Relaxed structures from a DFT study of these cases:
- MoO2Cl2 adsorbed on a full inhibitor layer of methanesulfonic acid (bound by MeSO3H + NH2* → CH3SO3* + NH3; 3.4 per nm²), less one molecule per cell, on amorphous Si3N4 with 4.3 NH2 and 4.3 NH per nm²
- the reaction N-H* + MoO2Cl2 → N-MoO2Cl* + HCl at a full inhibitor layer of methanesulfonic acid (bound by MeSO3H + NH2* → CH3SO3* + NH3; 3.4 per nm²), less one molecule per cell, on amorphous Si3N4 with 4.3 NH2 and 4.3 NH per nm²
- the reaction [CH3O3S]* + MoO2Cl2 → Cl* + [CH3O3S]MoO2Cl at a full inhibitor layer of methanesulfonic acid (bound by MeSO3H + NH2* → CH3SO3* + NH3; 3.4 per nm²), less one molecule per cell, on amorphous Si3N4 with 4.3 NH2 and 4.3 NH per nm²
- the reaction [CH3O3S]* + MoO2Cl2 → Cl* + [CH3O3S]MoO2Cl at a full inhibitor layer of methanesulfonic acid (bound by MeSO3H + NH2* → CH3SO3* + NH3; 3.4 per nm²) on amorphous Si3N4 with 4.3 NH2 and 4.3 NH per nm²
- the reaction N-H* + MoO2Cl2 → N-MoO2Cl* + HCl at a full inhibitor layer of methanesulfonic acid (bound by MeSO3H + NH2* → CH3SO3* + NH3; 3.4 per nm²) on amorphous Si3N4 with 4.3 NH2 and 4.3 NH per nm²
- MoO2Cl2 adsorbed on a full inhibitor layer of methanesulfonic acid (bound by MeSO3H + NH2* → CH3SO3* + NH3; 3.4 per nm²) on amorphous Si3N4 with 4.3 NH2 and 4.3 NH per nm²

They can include metastable forms and reference structures, such as a clean host or a free molecule. Learned potentials proposed many of the starting structures, and made any amorphous part.

A slab (C4Cl2H32MoN42O14S4Si31), relaxed in r2SCAN+rVV10 with the first 39 atoms held:
130
Lattice="10.7284 0 0 0.5929 10.8538 0 0 0 27.5" pbc="T T F"
H 2.188 4.547 6
H 5.754 2.33 6.18
H 10.494 4.261 6.169
H 3.997 7.335 6.398
H 6.981 8.052 6.417
H 3.483 2.948 6.589
H 6.258 10.457 6.727
H 5.228 4.859 6.786
Si 1.007 4.577 6.898
H 1.956 8.568 7.009
H 10.335 1.802 7.178
N 3.734 6.919 7.282
Si 5.192 1.868 7.478
N 3.711 2.662 7.536
N 8.811 6.255 7.483
H 2.967 10.382 7.474
N 5.474 0.144 7.553
H 8.732 0.884 7.605
H 11.187 8.916 7.608
N 0.959 6.191 7.706
Si 7.428 7.49 7.714
N 8.138 0.096 7.828
Si 4.791 5.75 7.882
Si 2.231 7.385 7.867
N 10.335 8.554 8.019
N 1.193 3.546 8.275
Si 10.277 6.88 8.401
N 3.258 10.443 8.433
Si 10.619 2.415 8.501
N 6.178 6.616 8.522
Si 6.697 0.455 8.707
N 6.376 2.136 8.839
Si 2.889 3.427 8.774
Si 9.291 9.658 8.783
Si 8.696 4.95 8.914
N 7.897 8.588 8.904
N 9.094 3.269 8.985
N 3.942 4.813 9.137
N 2.371 7.853 9.543
Si 2.261 0.796 9.614
N 0.54 1.136 9.555
Si 3.481 9.262 9.639
Si 7.494 3.037 9.829
N 9.799 5.958 9.782
N 7.269 4.744 9.879
N 3.077 2.269 10
N 4.981 8.645 10.039
Si 6.639 8.922 10.041
Si 6.423 6.201 10.214
N 9.646 10.504 10.31
N 7.11 10.533 10.356
Si 3.94 5.085 10.831
N 3.417 10.564 10.807
Si 10.521 0.258 10.889
Si 1.969 7.064 11.102
N 7.046 7.59 11.092
N 5.013 6.289 11.234
N 2.314 5.334 11.295
N 7.761 2.479 11.45
Si 10.034 5.751 11.443
Si 8.436 10.303 11.521
Si 3.663 2.447 11.62
N 4.656 3.791 11.649
Si 4.69 7.938 11.645
N 0.966 9.688 11.625
N 11.112 7.049 11.727
N 10.527 4.114 11.802
N 3.028 7.987 12.138
N 4.747 1.245 12.168
N 10.47 1.368 12.244
Si 9.415 2.789 12.292
Si 1.439 4.229 12.322
Si 4.371 10.692 12.261
Si 10.663 8.556 12.429
N 8.986 8.84 12.366
Si 6.446 1.711 12.455
N 8.716 6.007 12.498
Si 7.955 7.496 12.496
N 2.215 2.698 12.574
H 4.903 4.102 12.585
N 5.26 9.261 12.635
N 7.328 0.327 12.877
Si 2.138 9.344 12.862
Si 1.265 1.376 13.17
H 8.587 5.321 13.24
N 2.922 10.835 13.308
H 5.351 9.097 13.634
H 7.755 0.193 13.785
O 6.27 2.724 13.793
N 9.009 3.305 13.869
O 1.285 4.91 13.878
N 0.876 8.745 13.878
O 7.073 7.568 13.952
O 3.684 5.233 14.302
H 9.77 3.72 14.393
H 8.487 2.699 14.485
H 1.051 7.987 14.531
O 0.822 1.82 14.719
S 2.388 5.312 14.928
O 9.536 0.456 15.129
H 9.331 8.967 15.088
O 4.435 1.953 15.256
S 5.83 2.284 15.254
S 7.623 7.386 15.412
O 8.529 6.282 15.465
O 1.98 6.561 15.507
O 4.141 8.583 15.476
H 7.789 9.726 15.625
O 6.764 1.294 15.714
H 2.592 3.133 15.748
H 5.461 4.56 15.654
C 8.468 8.883 15.747
S 10.565 1.202 15.792
H 1.793 10.172 15.936
H 7.158 4.072 15.992
C 6.108 3.801 16.09
C 2.231 4.072 16.154
O 6.451 7.303 16.255
H 1.188 4.013 16.458
C 0.902 0.097 16.636
O 10.196 2.291 16.646
H 8.793 8.817 16.785
H 1.763 0.649 17.004
H 2.854 4.402 16.983
H 5.854 3.627 17.135
Mo 4.441 8.353 17.121
H 0.93 10.526 17.463
O 3.061 8.939 17.871
Cl 5.951 9.857 17.895
Cl 4.41 6.251 18.028

A slab (C4Cl2H32MoN42O14S4Si31), relaxed in r2SCAN+rVV10 with the first 39 atoms held:
130
Lattice="10.7284 0 0 0.5929 10.8538 0 0 0 27.5" pbc="T T F"
H 2.188 4.547 6
H 5.754 2.33 6.18
H 10.494 4.261 6.169
H 3.997 7.335 6.398
H 6.981 8.052 6.417
H 3.483 2.948 6.589
H 6.258 10.457 6.727
H 5.228 4.859 6.786
Si 1.007 4.577 6.898
H 1.956 8.568 7.009
H 10.335 1.802 7.178
N 3.734 6.919 7.282
Si 5.192 1.868 7.478
N 3.711 2.662 7.536
N 8.811 6.255 7.483
H 2.967 10.382 7.474
N 5.474 0.144 7.553
H 8.732 0.884 7.605
H 11.187 8.916 7.608
N 0.959 6.191 7.706
Si 7.428 7.49 7.714
N 8.138 0.096 7.828
Si 4.791 5.75 7.882
Si 2.231 7.385 7.867
N 10.335 8.554 8.019
N 1.193 3.546 8.275
Si 10.277 6.88 8.401
N 3.258 10.443 8.433
Si 10.619 2.415 8.501
N 6.178 6.616 8.522
Si 6.697 0.455 8.707
N 6.376 2.136 8.839
Si 2.889 3.427 8.774
Si 9.291 9.658 8.783
Si 8.696 4.95 8.914
N 7.897 8.588 8.904
N 9.094 3.269 8.985
N 3.942 4.813 9.137
N 2.371 7.853 9.543
Si 2.259 0.797 9.614
N 0.537 1.136 9.557
Si 3.482 9.261 9.635
Si 7.493 3.036 9.832
N 9.803 5.955 9.782
N 7.269 4.743 9.879
N 3.072 2.271 10.004
N 4.98 8.64 10.027
Si 6.636 8.923 10.038
Si 6.423 6.2 10.212
N 9.643 10.503 10.314
N 7.108 10.533 10.352
Si 3.939 5.086 10.832
N 3.416 10.562 10.803
Si 10.518 0.261 10.893
Si 1.967 7.068 11.104
N 7.051 7.589 11.082
N 5.015 6.29 11.233
N 2.315 5.339 11.296
Si 10.038 5.751 11.445
N 7.758 2.484 11.457
Si 8.431 10.304 11.522
Si 3.658 2.451 11.625
Si 4.689 7.938 11.636
N 0.961 9.689 11.626
N 4.653 3.793 11.653
N 11.11 7.055 11.733
N 10.534 4.12 11.821
N 3.03 7.992 12.139
N 4.745 1.249 12.167
N 10.47 1.37 12.251
Si 9.417 2.79 12.3
Si 1.447 4.239 12.337
Si 4.372 10.696 12.252
Si 10.659 8.561 12.442
N 8.978 8.842 12.38
Si 6.443 1.715 12.463
N 8.714 6.002 12.493
Si 7.956 7.491 12.485
N 2.212 2.702 12.584
H 4.888 4.107 12.592
N 5.273 9.268 12.605
N 7.329 0.333 12.873
Si 2.135 9.349 12.857
Si 1.266 1.377 13.181
H 8.588 5.314 13.233
N 2.926 10.835 13.302
H 5.454 9.129 13.592
H 7.677 0.137 13.802
O 6.263 2.699 13.823
N 9.004 3.308 13.874
O 1.329 4.942 13.887
O 7.038 7.544 13.924
N 0.878 8.757 13.883
O 3.75 5.143 14.279
H 9.764 3.705 14.413
H 8.457 2.71 14.476
H 1.05 8.003 14.54
O 0.824 1.791 14.739
S 2.469 5.329 14.911
O 9.514 0.456 15.165
O 4.318 1.999 15.182
S 5.733 2.221 15.246
O 8.573 6.347 15.435
O 2.158 6.632 15.43
S 7.512 7.302 15.392
H 8.972 9.124 15.361
O 6.57 1.139 15.686
H 5.517 4.493 15.742
S 10.555 1.197 15.816
H 2.519 3.18 15.82
Cl 4.432 9.201 15.846
H 7.294 9.616 15.784
C 8.075 8.87 15.927
H 1.729 10.127 16.015
H 7.154 3.863 16.136
O 6.299 6.933 16.106
C 6.083 3.669 16.169
C 2.234 4.159 16.192
H 1.191 4.188 16.499
C 0.869 0.086 16.688
O 10.201 2.303 16.655
H 1.754 0.62 17.029
H 2.89 4.48 17
H 8.309 8.765 16.987
H 5.76 3.473 17.191
H 0.884 10.569 17.533
Mo 4.743 7.703 17.605
O 4.419 6.047 17.651
O 6.063 8.035 18.589
Cl 3.003 8.539 18.798

A slab (C4Cl2H32MoN42O14S4Si31), relaxed in r2SCAN+rVV10 with the first 39 atoms held:
130
Lattice="10.7284 0 0 0.5929 10.8538 0 0 0 27.5" pbc="T T F"
H 2.188 4.547 6
H 5.754 2.33 6.18
H 10.494 4.261 6.169
H 3.997 7.335 6.398
H 6.981 8.052 6.417
H 3.483 2.948 6.589
H 6.258 10.457 6.727
H 5.228 4.859 6.786
Si 1.007 4.577 6.898
H 1.956 8.568 7.009
H 10.335 1.802 7.178
N 3.734 6.919 7.282
Si 5.192 1.868 7.478
N 3.711 2.662 7.536
N 8.811 6.255 7.483
H 2.967 10.382 7.474
N 5.474 0.144 7.553
H 8.732 0.884 7.605
H 11.187 8.916 7.608
N 0.959 6.191 7.706
Si 7.428 7.49 7.714
N 8.138 0.096 7.828
Si 4.791 5.75 7.882
Si 2.231 7.385 7.867
N 10.335 8.554 8.019
N 1.193 3.546 8.275
Si 10.277 6.88 8.401
N 3.258 10.443 8.433
Si 10.619 2.415 8.501
N 6.178 6.616 8.522
Si 6.697 0.455 8.707
N 6.376 2.136 8.839
Si 2.889 3.427 8.774
Si 9.291 9.658 8.783
Si 8.696 4.95 8.914
N 7.897 8.588 8.904
N 9.094 3.269 8.985
N 3.942 4.813 9.137
N 2.371 7.853 9.543
Si 2.266 0.799 9.614
N 0.548 1.149 9.566
Si 3.475 9.265 9.643
Si 7.485 3.036 9.84
N 9.8 5.964 9.787
N 7.271 4.745 9.887
N 3.102 2.259 9.984
N 4.973 8.651 10.045
Si 6.633 8.919 10.037
Si 6.42 6.203 10.219
N 7.111 10.53 10.337
N 9.657 10.528 10.297
Si 3.948 5.077 10.831
N 3.4 10.566 10.82
Si 10.524 0.278 10.895
Si 1.968 7.059 11.098
N 7.029 7.595 11.095
N 5.005 6.291 11.239
N 2.314 5.329 11.275
N 7.74 2.467 11.47
Si 10.022 5.753 11.453
Si 8.443 10.311 11.487
Si 3.685 2.439 11.602
N 4.68 3.78 11.635
N 0.962 9.685 11.609
N 0.388 7.049 11.747
Si 4.69 7.941 11.654
N 10.522 4.108 11.789
N 3.014 7.992 12.14
N 4.744 1.234 12.186
N 10.468 1.371 12.268
Si 9.4 2.791 12.306
Si 1.439 4.202 12.269
N 8.979 8.835 12.307
Si 4.359 10.691 12.276
Si 10.638 8.568 12.393
Si 6.455 1.67 12.49
N 2.22 2.68 12.516
N 8.701 6.009 12.498
Si 7.946 7.5 12.504
H 4.921 4.089 12.577
N 5.243 9.266 12.649
Si 2.125 9.349 12.85
N 7.415 0.337 12.86
Si 1.267 1.401 13.176
H 8.543 5.297 13.215
N 2.897 10.829 13.334
H 5.375 9.116 13.646
H 7.99 10.712 13.749
N 8.972 3.388 13.834
O 1.341 4.86 13.844
O 6.256 2.54 13.934
N 0.835 8.763 13.893
O 7.201 7.742 13.974
O 3.775 5.015 14.133
H 8.237 2.991 14.392
H 9.693 3.796 14.416
O 0.886 1.966 14.704
S 2.523 5.353 14.728
O 6.676 5.527 14.893
O 2.305 6.767 14.976
S 6.455 6.93 15.099
O 5.116 7.441 15.132
O 5.797 0.451 15.176
O 9.58 0.687 15.25
S 5.581 1.872 15.216
O 4.235 2.342 15.331
O 10.23 6.535 15.293
Mo 11.154 7.925 15.592
S 10.636 1.451 15.837
H 2.453 3.444 16.046
H 2.04 10.554 16.052
C 2.256 4.496 16.228
H 6.567 3.673 16.325
O 10.025 8.985 16.273
H 7.588 2.188 16.396
C 6.579 2.594 16.47
H 1.229 4.668 16.545
H 8.337 7.088 16.471
C 7.322 7.475 16.521
H 7.309 8.563 16.539
O 10.306 2.601 16.629
C 1.006 0.418 16.743
H 2.964 4.912 16.943
H 1.794 1.039 17.165
H 6.128 2.313 17.421
H 6.785 7.077 17.381
H 3.712 8.85 17.525
H 1.025 10.771 17.519
Cl 1.649 7.761 17.601
Cl 4.656 9.703 17.759

A slab (C4ClH31MoN42O14S4Si31), relaxed in r2SCAN+rVV10 with the first 39 atoms held:
128
Lattice="10.7284 0 0 0.5929 10.8538 0 0 0 27.5" pbc="T T F"
H 2.188 4.547 6
H 5.754 2.33 6.18
H 10.494 4.261 6.169
H 3.997 7.335 6.398
H 6.981 8.052 6.417
H 3.483 2.948 6.589
H 6.258 10.457 6.727
H 5.228 4.859 6.786
Si 1.007 4.577 6.898
H 1.956 8.568 7.009
H 10.335 1.802 7.178
N 3.734 6.919 7.282
Si 5.192 1.868 7.478
N 3.711 2.662 7.536
N 8.811 6.255 7.483
H 2.967 10.382 7.474
N 5.474 0.144 7.553
H 8.732 0.884 7.605
H 11.187 8.916 7.608
N 0.959 6.191 7.706
Si 7.428 7.49 7.714
N 8.138 0.096 7.828
Si 4.791 5.75 7.882
Si 2.231 7.385 7.867
N 10.335 8.554 8.019
N 1.193 3.546 8.275
Si 10.277 6.88 8.401
N 3.258 10.443 8.433
Si 10.619 2.415 8.501
N 6.178 6.616 8.522
Si 6.697 0.455 8.707
N 6.376 2.136 8.839
Si 2.889 3.427 8.774
Si 9.291 9.658 8.783
Si 8.696 4.95 8.914
N 7.897 8.588 8.904
N 9.094 3.269 8.985
N 3.942 4.813 9.137
N 2.371 7.853 9.543
Si 2.267 0.799 9.614
N 0.549 1.15 9.567
Si 3.475 9.265 9.644
Si 7.484 3.036 9.841
N 9.8 5.964 9.787
N 7.271 4.745 9.887
N 3.104 2.259 9.983
N 4.973 8.651 10.046
Si 6.633 8.918 10.038
Si 6.42 6.203 10.219
N 7.112 10.53 10.338
N 9.658 10.528 10.297
Si 3.948 5.077 10.832
N 3.403 10.568 10.819
Si 10.526 0.276 10.896
Si 1.967 7.06 11.099
N 7.032 7.593 11.094
N 5.005 6.292 11.239
N 2.314 5.329 11.275
N 7.739 2.466 11.471
Si 10.024 5.752 11.453
Si 8.444 10.31 11.488
Si 3.686 2.439 11.601
N 4.681 3.78 11.634
N 0.963 9.684 11.61
N 0.388 7.049 11.747
Si 4.687 7.941 11.654
N 10.522 4.106 11.785
N 3.013 7.993 12.14
N 4.743 1.234 12.189
N 10.467 1.37 12.268
Si 9.4 2.791 12.304
Si 1.438 4.201 12.269
N 8.979 8.836 12.307
Si 4.358 10.69 12.275
Si 10.639 8.569 12.397
Si 6.455 1.667 12.492
N 2.219 2.677 12.513
N 8.705 6.01 12.501
Si 7.95 7.5 12.503
H 4.92 4.09 12.576
N 5.245 9.266 12.646
N 7.413 0.334 12.862
Si 2.122 9.346 12.856
Si 1.268 1.4 13.175
H 8.543 5.295 13.214
N 2.898 10.828 13.335
H 5.38 9.115 13.642
N 8.974 3.39 13.832
O 1.337 4.853 13.841
H 7.996 10.711 13.752
O 6.258 2.537 13.938
N 0.829 8.767 13.897
O 7.209 7.744 13.978
O 3.772 5.003 14.122
H 8.239 2.992 14.389
H 9.696 3.792 14.415
O 0.891 1.966 14.705
S 2.524 5.36 14.716
O 6.665 5.518 14.856
O 2.312 6.775 14.94
S 6.456 6.919 15.086
O 5.124 7.444 15.138
O 5.784 0.459 15.198
S 5.595 1.885 15.231
O 9.579 0.7 15.261
O 10.264 6.525 15.345
O 4.258 2.375 15.369
Mo 11.159 7.942 15.612
S 10.639 1.464 15.841
H 2.445 3.468 16.06
H 2.05 10.57 16.073
C 2.255 4.523 16.227
H 6.627 3.677 16.316
O 10.002 8.988 16.27
H 7.626 2.176 16.375
C 6.625 2.598 16.465
H 1.229 4.707 16.542
H 8.343 7.04 16.461
C 7.329 7.426 16.522
O 10.313 2.62 16.625
H 7.323 8.512 16.566
C 1.004 0.433 16.757
H 2.966 4.947 16.935
H 1.777 1.063 17.193
H 6.187 2.328 17.425
H 6.791 7.001 17.369
H 1.013 10.78 17.521
Cl 1.717 7.845 17.551

A slab (C4H32N42O12S4Si31), relaxed in r2SCAN+rVV10 with the first 39 atoms held:
125
Lattice="10.7284 0 0 0.5929 10.8538 0 0 0 25" pbc="T T F"
H 2.188 4.547 6
H 5.754 2.33 6.18
H 10.494 4.261 6.169
H 3.997 7.335 6.398
H 6.981 8.052 6.418
H 3.483 2.948 6.589
H 6.258 10.457 6.727
H 5.228 4.859 6.786
Si 1.007 4.577 6.898
H 1.956 8.568 7.009
H 10.335 1.802 7.179
N 3.734 6.919 7.282
Si 5.192 1.868 7.478
N 3.711 2.662 7.536
N 8.811 6.255 7.483
H 2.967 10.382 7.474
N 5.474 0.144 7.553
H 8.732 0.884 7.606
H 11.187 8.916 7.608
N 0.959 6.191 7.706
Si 7.428 7.49 7.714
N 8.138 0.096 7.828
Si 4.791 5.75 7.882
Si 2.231 7.385 7.867
N 10.335 8.554 8.019
N 1.193 3.546 8.275
Si 10.277 6.88 8.401
N 3.258 10.443 8.433
Si 10.619 2.415 8.501
N 6.178 6.616 8.522
Si 6.697 0.455 8.707
N 6.376 2.136 8.839
Si 2.889 3.427 8.774
Si 9.291 9.658 8.783
Si 8.696 4.95 8.914
N 7.897 8.588 8.904
N 9.094 3.269 8.985
N 3.942 4.813 9.137
N 2.371 7.853 9.543
Si 2.264 0.799 9.616
N 0.543 1.144 9.561
Si 3.477 9.261 9.638
Si 7.486 3.037 9.839
N 9.801 5.959 9.786
N 7.271 4.745 9.886
N 3.08 2.273 10.008
N 4.974 8.64 10.018
Si 6.628 8.925 10.027
Si 6.417 6.202 10.21
N 7.108 10.533 10.339
N 9.65 10.517 10.299
Si 3.94 5.083 10.832
N 3.416 10.566 10.809
Si 10.52 0.27 10.891
Si 1.974 7.074 11.105
N 7.022 7.597 11.084
N 5.009 6.288 11.229
N 2.317 5.343 11.292
N 7.741 2.483 11.474
Si 10.044 5.761 11.451
Si 8.441 10.289 11.491
Si 3.661 2.457 11.633
Si 4.712 7.94 11.638
N 0.96 9.693 11.61
N 4.658 3.797 11.667
N 0.391 7.061 11.737
N 10.539 4.123 11.817
N 3.04 8.004 12.133
N 4.741 1.255 12.194
N 10.465 1.379 12.256
Si 9.412 2.799 12.302
Si 1.449 4.248 12.332
N 8.971 8.824 12.335
Si 4.361 10.706 12.264
Si 10.649 8.57 12.435
Si 6.455 1.674 12.481
N 8.736 6.02 12.518
Si 7.941 7.487 12.485
N 2.21 2.71 12.588
H 4.873 4.121 12.61
N 5.256 9.288 12.607
N 7.385 0.32 12.848
Si 2.131 9.358 12.843
Si 1.256 1.39 13.182
H 8.518 5.262 13.17
N 2.914 10.846 13.313
H 5.7 9.225 13.51
N 8.978 3.38 13.84
O 6.946 7.53 13.844
H 8.114 10.791 13.772
O 6.286 2.523 13.95
O 1.346 4.978 13.878
N 0.864 8.795 13.871
O 3.777 5.145 14.249
H 8.267 2.945 14.402
H 9.713 3.759 14.421
H 0.998 8.06 14.554
O 0.803 1.823 14.738
S 2.503 5.396 14.865
O 5.804 0.446 15.212
S 5.602 1.873 15.228
O 9.411 0.644 15.272
O 4.257 2.348 15.332
O 2.245 6.732 15.329
S 7.28 7.085 15.327
O 7.15 5.659 15.412
H 4.993 7.459 15.7
O 8.51 7.697 15.729
H 1.573 10.065 15.837
S 10.572 1.247 15.855
H 2.338 3.291 15.882
H 5.995 8.929 16.013
C 5.913 7.85 16.135
C 2.212 4.314 16.214
H 6.591 3.678 16.343
H 7.6 2.187 16.424
C 6.593 2.598 16.485
C 0.855 0.002 16.575
H 1.203 4.495 16.578
O 10.389 2.325 16.784
H 1.807 0.449 16.856
H 2.953 4.566 16.972
H 5.985 7.578 17.187
H 6.13 2.322 17.432
H 0.91 10.485 17.446

A slab (C4Cl2H32MoN42O14S4Si31), relaxed in r2SCAN+rVV10 with the first 39 atoms held:
130
Lattice="10.7284 0 0 0.5929 10.8538 0 0 0 27.5" pbc="T T F"
H 2.188 4.547 6
H 5.754 2.33 6.18
H 10.494 4.261 6.169
H 3.997 7.335 6.398
H 6.981 8.052 6.417
H 3.483 2.948 6.589
H 6.258 10.457 6.727
H 5.228 4.859 6.786
Si 1.007 4.577 6.898
H 1.956 8.568 7.009
H 10.335 1.802 7.178
N 3.734 6.919 7.282
Si 5.192 1.868 7.478
N 3.711 2.662 7.536
N 8.811 6.255 7.483
H 2.967 10.382 7.474
N 5.474 0.144 7.553
H 8.732 0.884 7.605
H 11.187 8.916 7.608
N 0.959 6.191 7.706
Si 7.428 7.49 7.714
N 8.138 0.096 7.828
Si 4.791 5.75 7.882
Si 2.231 7.385 7.867
N 10.335 8.554 8.019
N 1.193 3.546 8.275
Si 10.277 6.88 8.401
N 3.258 10.443 8.433
Si 10.619 2.415 8.501
N 6.178 6.616 8.522
Si 6.697 0.455 8.707
N 6.376 2.136 8.839
Si 2.889 3.427 8.774
Si 9.291 9.658 8.783
Si 8.696 4.95 8.914
N 7.897 8.588 8.904
N 9.094 3.269 8.985
N 3.942 4.813 9.137
N 2.371 7.853 9.543
Si 2.265 0.8 9.612
N 0.544 1.149 9.562
Si 3.479 9.261 9.634
Si 7.489 3.035 9.837
N 9.803 5.955 9.79
N 7.271 4.743 9.888
N 3.079 2.274 10.006
N 4.976 8.639 10.025
Si 6.633 8.918 10.032
Si 6.416 6.199 10.21
N 7.106 10.529 10.339
N 9.646 10.531 10.303
Si 3.935 5.089 10.833
N 3.423 10.565 10.795
Si 10.524 0.273 10.893
Si 1.965 7.081 11.108
N 7.041 7.583 11.074
N 5.007 6.293 11.23
N 2.311 5.349 11.298
N 7.749 2.477 11.47
Si 10.039 5.763 11.462
Si 8.435 10.307 11.495
Si 3.661 2.458 11.629
Si 4.692 7.941 11.638
N 0.968 9.688 11.584
N 4.653 3.802 11.667
N 11.11 7.068 11.741
N 10.535 4.13 11.851
N 3.029 8.005 12.143
N 4.749 1.252 12.166
Si 4.372 10.702 12.24
N 10.478 1.377 12.27
Si 9.414 2.789 12.314
Si 1.454 4.252 12.347
N 8.956 8.838 12.338
Si 10.64 8.587 12.423
Si 6.452 1.687 12.473
N 8.738 6.028 12.539
Si 7.935 7.492 12.487
N 2.21 2.712 12.581
H 4.867 4.125 12.61
N 5.273 9.283 12.599
Si 2.123 9.37 12.848
N 7.408 0.353 12.866
Si 1.282 1.38 13.192
H 8.518 5.275 13.193
N 2.936 10.845 13.282
H 5.533 9.185 13.57
O 6.937 7.535 13.847
H 7.96 10.721 13.752
O 6.245 2.548 13.929
N 8.95 3.338 13.86
O 1.39 4.966 13.908
N 0.83 8.855 13.853
O 3.823 5.236 14.226
H 8.258 2.854 14.407
H 9.698 3.671 14.452
H 0.927 8.209 14.622
S 2.548 5.484 14.845
O 4.056 2.347 15.038
S 5.413 1.912 15.129
O 5.663 0.495 15.183
Cl 0.719 1.713 15.173
O 2.257 6.833 15.24
S 7.179 7.168 15.357
O 7.131 5.742 15.506
H 4.854 7.477 15.547
O 8.347 7.863 15.826
H 5.781 8.978 15.912
H 2.538 3.453 16.041
C 5.73 7.896 16.042
O 3.167 9.795 16.207
H 6.184 3.789 16.29
C 2.34 4.491 16.278
O 8.576 0.327 16.428
C 6.203 2.717 16.476
H 7.221 2.339 16.557
H 1.328 4.644 16.647
O 11.144 9.679 16.607
H 3.065 4.868 17
H 5.718 7.645 17.102
S 10.12 10.576 17.296
H 5.626 2.452 17.361
Mo 2.17 10.366 17.43
H 8.792 8.77 17.851
O 10.433 0.638 18.05
Cl 2.655 1.39 18.167
C 9.3 9.531 18.443
O 2.357 9.292 18.707
H 8.587 10.143 18.993
H 10.042 9.094 19.108

A slab (C3ClH29N42O9S3Si31), relaxed in r2SCAN+rVV10 with the first 39 atoms held:
118
Lattice="10.7284 0 0 0.5929 10.8538 0 0 0 27.5" pbc="T T F"
H 2.188 4.547 6
H 5.754 2.33 6.18
H 10.494 4.261 6.169
H 3.997 7.335 6.398
H 6.981 8.052 6.417
H 3.483 2.948 6.589
H 6.258 10.457 6.727
H 5.228 4.859 6.786
Si 1.007 4.577 6.898
H 1.956 8.568 7.009
H 10.335 1.802 7.178
N 3.734 6.919 7.282
Si 5.192 1.868 7.478
N 3.711 2.662 7.536
N 8.811 6.255 7.483
H 2.967 10.382 7.474
N 5.474 0.144 7.553
H 8.732 0.884 7.605
H 11.187 8.916 7.608
N 0.959 6.191 7.706
Si 7.428 7.49 7.714
N 8.138 0.096 7.828
Si 4.791 5.75 7.882
Si 2.231 7.385 7.867
N 10.335 8.554 8.019
N 1.193 3.546 8.275
Si 10.277 6.88 8.401
N 3.258 10.443 8.433
Si 10.619 2.415 8.501
N 6.178 6.616 8.522
Si 6.697 0.455 8.707
N 6.376 2.136 8.839
Si 2.889 3.427 8.774
Si 9.291 9.658 8.783
Si 8.696 4.95 8.914
N 7.897 8.588 8.904
N 9.094 3.269 8.985
N 3.942 4.813 9.137
N 2.371 7.853 9.543
Si 2.262 0.8 9.613
N 0.542 1.147 9.564
Si 3.476 9.262 9.637
Si 7.488 3.036 9.834
N 9.805 5.954 9.79
N 7.271 4.743 9.887
N 3.077 2.273 10.006
N 4.975 8.642 10.027
Si 6.632 8.919 10.031
Si 6.416 6.199 10.21
N 7.106 10.531 10.338
N 9.648 10.53 10.305
Si 3.937 5.085 10.831
N 3.415 10.566 10.8
Si 10.525 0.273 10.9
Si 1.966 7.081 11.11
N 7.035 7.586 11.075
N 5.007 6.29 11.23
N 2.315 5.347 11.297
N 7.747 2.476 11.466
Si 10.043 5.764 11.46
Si 8.436 10.309 11.495
Si 3.658 2.454 11.629
Si 4.694 7.939 11.637
N 0.963 9.69 11.604
N 4.656 3.794 11.658
N 11.111 7.07 11.745
N 10.544 4.131 11.854
N 3.029 8.006 12.143
N 4.745 1.247 12.174
Si 4.365 10.697 12.246
N 10.478 1.38 12.27
Si 9.416 2.791 12.31
Si 1.462 4.248 12.348
N 8.954 8.841 12.339
Si 10.637 8.584 12.439
Si 6.447 1.69 12.463
N 8.734 6.025 12.525
Si 7.935 7.492 12.484
N 2.214 2.706 12.588
H 4.869 4.119 12.601
N 5.273 9.279 12.604
N 7.402 0.359 12.866
Si 2.121 9.365 12.861
Si 1.276 1.381 13.216
H 8.538 5.279 13.196
N 2.937 10.837 13.302
H 5.518 9.159 13.577
H 7.938 10.717 13.744
N 8.938 3.356 13.846
O 6.236 2.586 13.907
O 1.426 4.976 13.906
O 6.948 7.521 13.856
N 0.831 8.843 13.873
O 3.87 5.147 14.224
H 8.189 2.918 14.354
H 9.687 3.621 14.47
H 0.928 8.186 14.634
S 2.604 5.456 14.832
O 4.096 2.223 15.087
Cl 0.692 1.713 15.167
S 5.5 1.976 15.172
O 2.368 6.818 15.215
S 7.381 7.238 15.349
O 5.935 0.613 15.354
O 7.273 5.829 15.597
O 8.629 7.892 15.605
H 5.12 7.653 15.837
H 2.528 3.431 16.03
H 6.136 9.141 15.96
H 6.02 4.035 16.155
C 6.067 8.075 16.174
C 2.362 4.475 16.27
C 6.194 2.994 16.423
H 7.26 2.794 16.504
H 1.353 4.656 16.634
H 3.094 4.833 16.993
H 6.208 7.897 17.238
H 5.686 2.724 17.348
